Relaxed surfaces of TiSi7Ru8 (Pm-3m)

Miller indices refer to the conventional cell with roughly a = 5.8 Å. A slab's termination, or an adsorbate's site, needn't be the most stable one. Unless it was free, the lattice is the bulk crystal's, which may come from another functional.

A (110) slab (24 Ru, 21 Si and 3 Ti atoms), relaxed in r2SCAN with the first 24 atoms held:
48
Lattice="5.8582 0 0 0 8.2847 0 0 0 25.0854" pbc="T T F"
Si 0 2.028 6.149
Si 2.929 2.103 6.069
Si 2.929 6.182 6.069
Si 0 6.257 6.149
Ru 1.514 0 6.178
Ru 4.344 0 6.178
Ru 1.454 4.142 6.232
Ru 4.405 4.142 6.232
Si 2.929 4.142 8.133
Ti 0 0 8.153
Si 2.929 0 8.157
Si 0 4.142 8.162
Ru 1.493 2.109 8.254
Ru 4.365 2.109 8.254
Ru 1.493 6.175 8.254
Ru 4.365 6.175 8.254
Ru 1.485 4.142 10.242
Ru 4.373 4.142 10.242
Ru 1.485 0 10.301
Ru 4.373 0 10.301
Si 0 2.071 10.272
Si 2.929 2.071 10.272
Si 0 6.214 10.272
Si 2.929 6.214 10.272
Si 0 0 12.344
Si 2.929 0 12.324
Ru 1.49 2.029 12.321
Ru 4.368 2.029 12.321
Ti 0 4.142 12.335
Si 2.929 4.142 12.314
Ru 1.49 6.256 12.321
Ru 4.368 6.256 12.321
Ru 1.474 0 14.339
Ru 4.384 0 14.339
Si 2.929 2.073 14.414
Ru 1.501 4.142 14.351
Ru 4.357 4.142 14.351
Si 2.929 6.211 14.414
Si 0 2.092 14.453
Si 0 6.193 14.453
Ru 1.5 2.119 16.349
Ru 4.359 2.119 16.349
Ru 1.5 6.166 16.349
Ru 4.359 6.166 16.349
Si 0 4.142 16.454
Ti 0 0 16.555
Si 2.929 0 16.575
Si 2.929 4.142 16.556

A (110) slab with C added as an adsorbate (1 C, 48 Ru, 42 Si and 6 Ti atoms), relaxed in r2SCAN with the first 48 atoms held:
97
Lattice="5.8582 8.2847 0 -5.8582 8.2847 0 0 0 25.0854" pbc="T T F"
Si 0 2.028 6.149
Si -2.929 6.182 6.069
Si 2.929 6.182 6.069
Si 0 6.257 6.149
Si 0 10.312 6.149
Si -2.929 10.388 6.069
Si 2.929 10.388 6.069
Si 0 14.542 6.149
Ru -1.454 4.142 6.232
Ru 1.454 4.142 6.232
Ru -4.344 8.285 6.178
Ru -1.514 8.285 6.178
Ru 1.514 8.285 6.178
Ru 4.344 8.285 6.178
Ru -1.454 12.427 6.232
Ru 1.454 12.427 6.232
Si -2.929 4.142 8.133
Si 2.929 4.142 8.133
Ti 0 0 8.153
Si 0 4.142 8.162
Si -2.929 8.285 8.157
Ti 0 8.285 8.153
Si 2.929 8.285 8.157
Si 0 12.427 8.162
Ru -4.365 6.175 8.254
Ru -1.493 6.175 8.254
Ru 1.493 6.175 8.254
Ru 4.365 6.175 8.254
Ru -4.365 10.394 8.254
Ru -1.493 10.394 8.254
Ru 1.493 10.394 8.254
Ru 4.365 10.394 8.254
Ru -1.485 4.142 10.242
Ru 1.485 4.142 10.242
Ru -1.485 12.427 10.242
Ru 1.485 12.427 10.242
Si 0 2.071 10.272
Si -2.929 6.214 10.272
Si 0 6.214 10.272
Si 2.929 6.214 10.272
Ru -4.373 8.285 10.301
Ru -1.485 8.285 10.301
Ru 1.485 8.285 10.301
Ru 4.373 8.285 10.301
Si -2.929 10.356 10.272
Si 0 10.356 10.272
Si 2.929 10.356 10.272
Si 0 14.498 10.272
Si -2.928 4.147 12.308
Ti -0.001 4.135 12.337
Ru 1.495 6.247 12.312
Ru -4.363 6.266 12.329
Ru -1.484 6.269 12.326
Ru 4.376 6.269 12.318
Si -0.004 8.285 12.337
Si 2.925 8.285 12.312
Ru -4.363 10.303 12.329
Ru -1.484 10.301 12.326
Ru 1.495 10.322 12.312
Ru 4.376 10.3 12.318
Si -2.928 12.422 12.308
Ti -0.001 12.434 12.337
Si -2.941 8.285 12.365
Si 5.853 8.285 12.369
Ru -1.504 4.141 14.328
Ru 1.508 4.125 14.347
Ru 1.45 8.285 14.316
Ru -1.504 12.429 14.328
Ru 1.508 12.445 14.347
Si -2.917 6.214 14.436
Si -0.001 6.181 14.438
Si 2.912 6.206 14.389
Ru -4.427 8.285 14.38
Ru -1.48 8.285 14.371
Ru 4.333 8.285 14.359
Si -2.917 10.356 14.436
Si -0.001 10.389 14.438
Si 2.912 10.363 14.389
Si -0.026 2.097 14.461
Si -0.026 14.472 14.461
Ru 1.473 2.097 16.338
Ru -1.46 6.108 16.35
Ru 4.29 6.116 16.348
Ru 1.494 6.157 16.329
Ru 1.494 10.412 16.329
Ru -1.46 10.461 16.35
Ru 4.29 10.453 16.348
Ru 1.473 14.472 16.338
Si 0.043 4.097 16.439
Si 0.043 12.472 16.439
Si 2.844 4.099 16.564
Ti 0.139 8.285 16.578
Si 2.854 8.285 16.592
Si 2.844 12.471 16.564
C -4.237 8.285 16.71
Ti 5.529 8.285 16.682
Si -2.43 8.285 16.768

A (110) slab with C added as an adsorbate (1 C, 48 Ru, 42 Si and 6 Ti atoms), relaxed in r2SCAN with the first 48 atoms held:
97
Lattice="5.8582 8.2847 0 -5.8582 8.2847 0 0 0 25.0854" pbc="T T F"
Si 0 2.028 6.149
Si -2.929 6.182 6.069
Si 2.929 6.182 6.069
Si 0 6.257 6.149
Si 0 10.312 6.149
Si -2.929 10.388 6.069
Si 2.929 10.388 6.069
Si 0 14.542 6.149
Ru -1.454 4.142 6.232
Ru 1.454 4.142 6.232
Ru -4.344 8.285 6.178
Ru -1.514 8.285 6.178
Ru 1.514 8.285 6.178
Ru 4.344 8.285 6.178
Ru -1.454 12.427 6.232
Ru 1.454 12.427 6.232
Si -2.929 4.142 8.133
Si 2.929 4.142 8.133
Ti 0 0 8.153
Si 0 4.142 8.162
Si -2.929 8.285 8.157
Ti 0 8.285 8.153
Si 2.929 8.285 8.157
Si 0 12.427 8.162
Ru -4.365 6.175 8.254
Ru -1.493 6.175 8.254
Ru 1.493 6.175 8.254
Ru 4.365 6.175 8.254
Ru -4.365 10.394 8.254
Ru -1.493 10.394 8.254
Ru 1.493 10.394 8.254
Ru 4.365 10.394 8.254
Ru -1.485 4.142 10.242
Ru 1.485 4.142 10.242
Ru -1.485 12.427 10.242
Ru 1.485 12.427 10.242
Si 0 2.071 10.272
Si -2.929 6.214 10.272
Si 0 6.214 10.272
Si 2.929 6.214 10.272
Ru -4.373 8.285 10.301
Ru -1.485 8.285 10.301
Ru 1.485 8.285 10.301
Ru 4.373 8.285 10.301
Si -2.929 10.356 10.272
Si 0 10.356 10.272
Si 2.929 10.356 10.272
Si 0 14.498 10.272
Si -2.929 4.143 12.31
Ti 0 4.133 12.332
Si 2.929 4.143 12.31
Ru -4.37 6.258 12.313
Ru -1.486 6.251 12.31
Ru 1.486 6.251 12.31
Ru 4.37 6.258 12.313
Si -2.931 8.28 12.33
Si 0 8.284 12.331
Si 2.931 8.28 12.33
Ru -1.493 10.332 12.337
Ru 1.493 10.332 12.337
Ti 0 12.437 12.344
Ru -4.374 10.287 12.35
Ru 4.374 10.287 12.35
Si 0 16.555 12.35
Ru -1.501 4.142 14.344
Ru 1.501 4.142 14.344
Ru -1.47 8.282 14.335
Ru 1.47 8.282 14.335
Si -2.891 6.215 14.372
Si 0 6.195 14.436
Si 2.891 6.215 14.372
Ru -4.381 8.218 14.392
Ru 4.381 8.218 14.392
Si -2.93 10.36 14.395
Si 0 10.362 14.442
Si 2.93 10.36 14.395
Ru -1.508 12.494 14.389
Ru 1.508 12.494 14.389
Si 0 14.49 14.444
Si 0 2.091 14.452
Ru -1.526 6.159 16.336
Ru 1.526 6.159 16.336
Ru -4.34 10.414 16.334
Ru -1.516 10.393 16.329
Ru 1.516 10.393 16.329
Ru 4.34 10.414 16.334
Si 0 4.14 16.422
Si 0 12.285 16.393
Si -2.903 8.284 16.541
Si 2.903 8.284 16.541
Ru -1.404 14.4 16.505
Ru 1.404 14.4 16.505
Ti 0 0.141 16.647
Ti 0 8.271 16.556
Si -2.925 12.418 16.612
Si 2.925 12.418 16.612
C 0 14.806 17.681

A (110) slab (48 Ru, 42 Si and 6 Ti atoms), relaxed in r2SCAN with the first 48 atoms held:
96
Lattice="5.8582 8.2847 0 -5.8582 8.2847 0 0 0 25.0854" pbc="T T F"
Si 0 2.028 6.149
Si -2.929 6.182 6.069
Si 2.929 6.182 6.069
Si 0 6.257 6.149
Si 0 10.312 6.149
Si -2.929 10.388 6.069
Si 2.929 10.388 6.069
Si 0 14.542 6.149
Ru -1.454 4.142 6.232
Ru 1.454 4.142 6.232
Ru -4.344 8.285 6.178
Ru -1.514 8.285 6.178
Ru 1.514 8.285 6.178
Ru 4.344 8.285 6.178
Ru -1.454 12.427 6.232
Ru 1.454 12.427 6.232
Si -2.929 4.142 8.133
Si 2.929 4.142 8.133
Ti 0 0 8.153
Si 0 4.142 8.162
Si -2.929 8.285 8.157
Ti 0 8.285 8.153
Si 2.929 8.285 8.157
Si 0 12.427 8.162
Ru -4.365 6.175 8.254
Ru -1.493 6.175 8.254
Ru 1.493 6.175 8.254
Ru 4.365 6.175 8.254
Ru -4.365 10.394 8.254
Ru -1.493 10.394 8.254
Ru 1.493 10.394 8.254
Ru 4.365 10.394 8.254
Ru -1.485 4.142 10.242
Ru 1.485 4.142 10.242
Ru -1.485 12.427 10.242
Ru 1.485 12.427 10.242
Si 0 2.071 10.272
Si -2.929 6.214 10.272
Si 0 6.214 10.272
Si 2.929 6.214 10.272
Ru -4.373 8.285 10.301
Ru -1.485 8.285 10.301
Ru 1.485 8.285 10.301
Ru 4.373 8.285 10.301
Si -2.929 10.356 10.272
Si 0 10.356 10.272
Si 2.929 10.356 10.272
Si 0 14.498 10.272
Si -2.929 4.142 12.316
Ti 0 4.143 12.335
Si 2.929 4.142 12.316
Ru -4.361 6.252 12.32
Ru -1.483 6.258 12.322
Ru 1.497 6.253 12.32
Ru 4.376 6.259 12.322
Si -2.93 8.285 12.325
Si -0.002 8.285 12.343
Si 2.929 8.285 12.325
Si 5.857 8.285 12.344
Ru -4.361 10.317 12.32
Ru -1.483 10.311 12.322
Ru 1.497 10.317 12.32
Ru 4.376 10.311 12.322
Ti 0 12.427 12.335
Ru -1.504 4.141 14.35
Ru -4.4 8.285 14.334
Ru -1.491 8.285 14.346
Ru 1.459 8.285 14.334
Ru 4.367 8.285 14.347
Ru -1.504 12.428 14.35
Ru 1.497 4.142 14.354
Si -2.931 6.212 14.412
Si 2.927 6.211 14.413
Si -2.931 10.357 14.412
Si 2.927 10.359 14.413
Ru 1.497 12.427 14.354
Si -0.002 2.09 14.451
Si -0.003 6.195 14.451
Si -0.003 10.375 14.451
Si -0.002 14.48 14.451
Ru -4.36 6.169 16.348
Ru -1.499 6.162 16.35
Ru 1.497 6.168 16.347
Ru -4.36 10.401 16.348
Ru -1.499 10.408 16.35
Ru 1.497 10.401 16.347
Ru -1.498 2.122 16.351
Ru -1.498 14.447 16.351
Si 0.003 4.142 16.453
Si 0.003 12.427 16.453
Si 2.923 4.143 16.551
Si -2.932 8.285 16.568
Ti -0.004 8.285 16.55
Si 2.929 8.285 16.568
Ti 5.852 8.285 16.553
Si 2.923 12.427 16.551

A (110) slab with O added as an adsorbate (1 O, 48 Ru, 42 Si and 6 Ti atoms), relaxed in r2SCAN with the first 48 atoms held:
97
Lattice="5.8582 8.2847 0 -5.8582 8.2847 0 0 0 25.0854" pbc="T T F"
Si 0 2.028 6.149
Si -2.929 6.182 6.069
Si 2.929 6.182 6.069
Si 0 6.257 6.149
Si 0 10.312 6.149
Si -2.929 10.388 6.069
Si 2.929 10.388 6.069
Si 0 14.542 6.149
Ru -1.454 4.142 6.232
Ru 1.454 4.142 6.232
Ru -4.344 8.285 6.178
Ru -1.514 8.285 6.178
Ru 1.514 8.285 6.178
Ru 4.344 8.285 6.178
Ru -1.454 12.427 6.232
Ru 1.454 12.427 6.232
Si -2.929 4.142 8.133
Si 2.929 4.142 8.133
Ti 0 0 8.153
Si 0 4.142 8.162
Si -2.929 8.285 8.157
Ti 0 8.285 8.153
Si 2.929 8.285 8.157
Si 0 12.427 8.162
Ru -4.365 6.175 8.254
Ru -1.493 6.175 8.254
Ru 1.493 6.175 8.254
Ru 4.365 6.175 8.254
Ru -4.365 10.394 8.254
Ru -1.493 10.394 8.254
Ru 1.493 10.394 8.254
Ru 4.365 10.394 8.254
Ru -1.485 4.142 10.242
Ru 1.485 4.142 10.242
Ru -1.485 12.427 10.242
Ru 1.485 12.427 10.242
Si 0 2.071 10.272
Si -2.929 6.214 10.272
Si 0 6.214 10.272
Si 2.929 6.214 10.272
Ru -4.373 8.285 10.301
Ru -1.485 8.285 10.301
Ru 1.485 8.285 10.301
Ru 4.373 8.285 10.301
Si -2.929 10.356 10.272
Si 0 10.356 10.272
Si 2.929 10.356 10.272
Si 0 14.498 10.272
Si 0 0.003 12.342
Ti 0 4.14 12.342
Ru -4.371 6.263 12.331
Ru -1.491 6.253 12.329
Ru 1.491 6.253 12.329
Ru 4.371 6.263 12.331
Si -2.932 8.288 12.329
Si 0 8.294 12.332
Si 2.932 8.288 12.329
Ru -4.373 10.311 12.319
Ru -1.495 10.316 12.309
Ru 1.495 10.316 12.309
Ru 4.373 10.311 12.319
Si -2.928 12.426 12.311
Ti 0 12.427 12.336
Si 2.928 12.426 12.311
Ru -1.473 8.305 14.336
Ru 1.473 8.305 14.336
Ru -1.495 12.412 14.343
Ru 1.495 12.412 14.343
Si 0 2.086 14.431
Ru -1.514 4.12 14.363
Ru 1.514 4.12 14.363
Si -2.934 6.205 14.403
Si 0 6.208 14.442
Si 2.934 6.205 14.403
Ru -4.385 8.296 14.356
Ru 4.385 8.296 14.356
Si -2.942 10.355 14.421
Si 0 10.374 14.442
Si 2.942 10.355 14.421
Si 0 14.469 14.464
Ru -4.331 6.126 16.344
Ru 4.331 6.126 16.344
Ru -1.506 6.193 16.329
Ru 1.506 6.193 16.329
Ru -1.525 10.425 16.346
Ru 1.525 10.425 16.346
Ru -1.404 2.166 16.409
Ru 1.404 2.166 16.409
Si 0 4.269 16.422
Si 0 12.438 16.412
Si -2.92 8.289 16.517
Ti 0 8.318 16.54
Si 2.92 8.289 16.517
Si -2.858 4.138 16.616
Si 2.858 4.138 16.616
Ti 0 16.479 16.622
O 0 1.305 17.774

A (110) slab with O added as an adsorbate (1 O, 48 Ru, 42 Si and 6 Ti atoms), relaxed in r2SCAN with the first 48 atoms held:
97
Lattice="5.8582 8.2847 0 -5.8582 8.2847 0 0 0 25.0854" pbc="T T F"
Si 0 2.028 6.149
Si -2.929 6.182 6.069
Si 2.929 6.182 6.069
Si 0 6.257 6.149
Si 0 10.312 6.149
Si -2.929 10.388 6.069
Si 2.929 10.388 6.069
Si 0 14.542 6.149
Ru -1.454 4.142 6.232
Ru 1.454 4.142 6.232
Ru -4.344 8.285 6.178
Ru -1.514 8.285 6.178
Ru 1.514 8.285 6.178
Ru 4.344 8.285 6.178
Ru -1.454 12.427 6.232
Ru 1.454 12.427 6.232
Si -2.929 4.142 8.133
Si 2.929 4.142 8.133
Ti 0 0 8.153
Si 0 4.142 8.162
Si -2.929 8.285 8.157
Ti 0 8.285 8.153
Si 2.929 8.285 8.157
Si 0 12.427 8.162
Ru -4.365 6.175 8.254
Ru -1.493 6.175 8.254
Ru 1.493 6.175 8.254
Ru 4.365 6.175 8.254
Ru -4.365 10.394 8.254
Ru -1.493 10.394 8.254
Ru 1.493 10.394 8.254
Ru 4.365 10.394 8.254
Ru -1.485 4.142 10.242
Ru 1.485 4.142 10.242
Ru -1.485 12.427 10.242
Ru 1.485 12.427 10.242
Si 0 2.071 10.272
Si -2.929 6.214 10.272
Si 0 6.214 10.272
Si 2.929 6.214 10.272
Ru -4.373 8.285 10.301
Ru -1.485 8.285 10.301
Ru 1.485 8.285 10.301
Ru 4.373 8.285 10.301
Si -2.929 10.356 10.272
Si 0 10.356 10.272
Si 2.929 10.356 10.272
Si 0 14.498 10.272
Si -0.001 0 12.345
Ti -0.002 4.141 12.339
Si 2.927 4.143 12.315
Ru -1.525 6.239 12.31
Ru 4.342 6.24 12.316
Ru -4.402 6.278 12.333
Ru 1.464 6.265 12.318
Si -2.934 8.285 12.339
Si 0.008 8.285 12.335
Si 2.932 8.284 12.327
Ru -4.4 10.292 12.332
Ru -1.523 10.329 12.31
Ru 1.466 10.305 12.321
Ru 4.344 10.328 12.315
Ti -0.002 12.428 12.34
Si 2.925 12.426 12.314
Ru 1.522 4.141 14.333
Ru -1.411 8.285 14.297
Ru 4.423 8.285 14.308
Ru 1.523 12.431 14.346
Ru -1.482 4.151 14.359
Si -2.94 6.211 14.417
Si 0.008 6.201 14.438
Si 2.929 6.208 14.406
Ru -4.326 8.285 14.404
Ru 1.524 8.283 14.356
Si -2.936 10.355 14.417
Si 0.007 10.368 14.442
Si 2.93 10.358 14.409
Ru -1.482 12.415 14.364
Si -0.01 2.076 14.453
Si -0.01 14.487 14.453
Ru 1.454 2.231 16.348
Ru 1.48 6.148 16.347
Ru -1.519 6.197 16.329
Ru 4.342 6.18 16.338
Ru -1.523 10.37 16.337
Ru 1.482 10.416 16.35
Ru 4.344 10.396 16.341
Ru 1.455 14.371 16.353
Si -0.056 4.172 16.455
Ti 0.004 8.286 16.54
Si -0.037 12.404 16.45
Si -2.913 4.135 16.553
Si -2.925 8.287 16.642
Si 2.929 8.285 16.561
Ti 5.845 8.28 16.646
Si -2.898 12.441 16.561
O -4.282 8.066 17.692
